Relaxed crystal structures

Cs(O2)2Cl (Cm), relaxed in r2SCAN:
{"group": "Cm", "cell": {"a": 10.114, "b": 5.625, "c": 5.913, "beta": 125.41}, "sites": [["Cs", "2a", 0, 0, 0], ["Cl", "2a", 0.2396, 0, 0.7349], ["O", "2a", 0.4544, 0, 0.4383], ["O", "2a", 0.5524, 0, 0.6867], ["O", "2a", 0.6966, 0, 0.304], ["O", "2a", 0.8142, 0, 0.2982]]}

Cs(O2)2Cl (I4/mmm), relaxed in r2SCAN:
{"group": "I4/mmm", "cell": {"a": 4.789, "c": 13.321}, "sites": [["Cs", "2a", 0, 0, 0], ["Cl", "2b", 0, 0, 0.5], ["O", "8g", 0, 0.5, 0.2046]]}

Cs(O2)2Cl (Cmmm), relaxed in r2SCAN:
{"group": "Cmmm", "cell": {"a": 10.155, "b": 9.467, "c": 6.337}, "sites": [["Cs", "4i", 0, 0.2562, 0], ["Cl", "4g", 0.2446, 0, 0], ["O", "4k", 0, 0, 0.4048], ["O", "4h", 0.2812, 0, 0.5], ["O", "8q", 0.345, 0.1136, 0.5]]}

Cs(O2)2Cl (Cm), relaxed in r2SCAN:
{"group": "Cm", "cell": {"a": 9.851, "b": 5.779, "c": 5.719, "beta": 122.71}, "sites": [["Cs", "2a", 0, 0, 0], ["Cl", "2a", 0.2507, 0, 0.7353], ["O", "2a", 0.5108, 0, 0.4359], ["O", "2a", 0.5719, 0, 0.684], ["O", "4b", 0.2817, 0.3953, 0.2987]]}
